Relaxed structures from a DFT study of N on O's site in amorphous In2O3

They can include metastable forms and reference structures, such as a clean host or a free molecule. Learned potentials proposed many of the starting structures, and made any amorphous part.

A periodic cell (In72NO107, charge -1), relaxed in HSE06:
180
Lattice="13.5484 0 0 0 13.5484 0 0 0 13.5484" pbc="T T T"
In 0.486 2.686 0.092
O 5.4 4.818 0.173
In 9.55 6.381 0.243
In 3.847 11.344 0.284
O 10.991 10.846 0.488
O 0.726 11.421 0.643
In 12.791 6.637 0.701
O 1.025 0.832 0.847
In 11.136 3.666 0.873
O 9.886 8.324 0.94
O 12.866 8.714 1.047
O 3.038 6.322 1.117
O 2.739 9.583 1.063
In 9.144 10.305 1.24
In 12.404 12.21 1.176
In 4.253 8.095 1.263
O 5.683 11.098 1.272
O 4.468 2.282 1.478
In 2.918 0.682 1.611
In 9.284 0.713 1.603
In 3.68 4.388 1.622
O 8.19 12.516 1.619
O 11.151 5.636 1.664
In 6.61 5.654 1.671
O 12.94 3.032 1.939
O 6.21 7.651 1.897
O 8.573 5.445 1.982
O 11.223 0.015 2.249
O 0.491 6.032 2.17
O 3.059 12.186 2.152
O 10.2 2.542 2.279
O 7.692 1.94 2.554
In 1.611 10.747 2.599
O 2.236 3.851 3.038
O 5.337 4.681 2.995
In 12.221 9.18 2.984
O 13.146 11.33 3
In 6.721 11.788 3.016
In 5.773 1.789 3.115
O 8.194 10.135 3.051
In 1.726 7.204 3.196
In 0.236 4.399 3.349
O 3.527 8.037 3.29
O 5.386 13.332 3.266
In 11.866 1.697 3.421
In 9.979 6.215 3.479
In 6.938 8.515 3.633
O 0.696 8.979 3.648
O 2.59 0.831 3.681
In 8.81 3.192 3.81
O 11.697 7.346 3.943
O 10.978 10.384 4.074
In 3.638 12.641 4.229
O 8.625 7.55 4.344
O 5.748 10.316 4.258
O 2.701 10.71 4.516
In 2.824 2.691 4.613
O 12.625 3.314 4.605
O 12.799 0.468 4.813
O 4.758 2.144 4.814
In 12.184 12.044 4.755
O 9.98 1.763 4.94
O 0.912 6.133 4.904
O 5.664 7.398 4.888
O 7.782 12.283 4.941
N 9.681 4.731 4.985
In 5.625 5.331 5.021
In 4.219 9.025 5.012
In 9.196 10.703 4.961
O 7.003 3.584 5.106
In 1.106 9.671 5.635
O 3.789 4.649 5.796
In 12.496 6.957 5.796
In 9.054 0.251 5.973
O 0.198 11.453 5.981
In 11.254 3.801 6.081
O 10.44 12.198 6.051
O 4.5 12.698 6.14
O 1.564 2.618 6.198
O 7.956 9.639 6.208
In 6.12 11.31 6.182
In 2.511 6.179 6.312
O 2.567 8.263 6.264
In 8.455 7.568 6.407
In 5.839 2.181 6.516
In 13.535 1.258 6.56
O 13.039 8.731 6.613
In 8.164 4.267 6.728
O 7.039 6.002 6.773
O 7.3 0.841 6.889
O 4.924 9.694 6.875
O 12.329 5.399 7.142
O 10.469 7.441 7.066
O 12.315 2.672 7.556
O 1.555 0.285 7.844
O 4.247 1.762 7.827
In 2.721 3.18 7.828
O 9.871 4.005 7.801
In 3.56 13.3 7.846
O 6.528 3.554 7.901
O 1.771 5.143 7.899
O 6.991 11.779 8.008
In 0.547 11.883 7.966
O 12.627 13.416 7.993
In 11.565 9.079 8.128
O 9.636 0.488 8.165
O 4.221 6.828 8.237
In 3.492 8.941 8.225
O 2.394 10.979 8.206
In 7.892 9.972 8.359
O 9.938 10.422 8.376
In 10.879 12.325 8.375
O 7.891 7.891 8.457
In 13.492 4.403 8.702
In 10.739 5.975 8.651
In 6.242 6.468 8.732
In 7.603 0.038 8.835
O 12.58 10.77 8.897
In 10.63 2.372 9
O 1.209 2.798 9.313
O 12.052 7.525 9.409
O 1.895 8.007 9.428
O 3.64 3.945 9.576
In 2.768 6.074 9.631
In 0.379 0.918 9.726
In 5.592 3.106 9.716
O 11.704 4.384 9.799
O 3.774 13.046 9.876
O 4.224 9.79 9.955
O 6.386 1.207 10.078
O 9.253 6.028 10.08
O 11.975 1.37 10.218
In 2.821 11.244 10.266
O 6.418 4.939 10.37
O 7.546 9.896 10.427
O 0.835 12.468 10.415
O 9.165 2.625 10.454
O 0.708 5.554 10.488
O 6.244 7.587 10.549
In 0.188 7.688 10.583
O 10.787 12.265 10.613
In 8.415 7.824 10.77
O 8.096 12.891 10.783
In 12.622 11.431 10.954
In 2.587 3.011 11.192
In 9.122 11.098 11.21
In 8.45 4.5 11.298
O 9.975 9.149 11.342
In 5.659 9.531 11.359
In 4.903 0.121 11.466
O 3.545 5.844 11.543
O 4.493 2.271 11.587
In 8.066 1.278 11.669
O 1.226 1.494 11.679
In 12.002 4.872 11.738
O 13.035 9.585 11.739
In 11.326 0.824 12.044
In 5.57 6.271 12.04
O 5.272 11.539 12.107
O 2.337 10.99 12.228
O 7.447 3.108 12.518
O 7.878 6.408 12.492
O 11.546 6.878 12.562
O 0.953 7.566 12.61
O 12.677 12.905 12.653
In 1.322 13.072 12.69
O 12.088 2.643 12.828
O 10.125 4.57 12.76
In 1.966 5.787 12.877
O 5.015 8.207 12.879
In 11.288 8.995 12.948
O 6.375 0.585 12.967
O 8.177 10.689 13.019
O 9.576 0.792 13.091
O 13.497 4.886 13.198
In 1.063 9.559 13.241
O 3.428 13.394 13.18
In 5.639 2.678 13.285
O 2.382 3.691 13.267
In 6.853 12.159 13.459
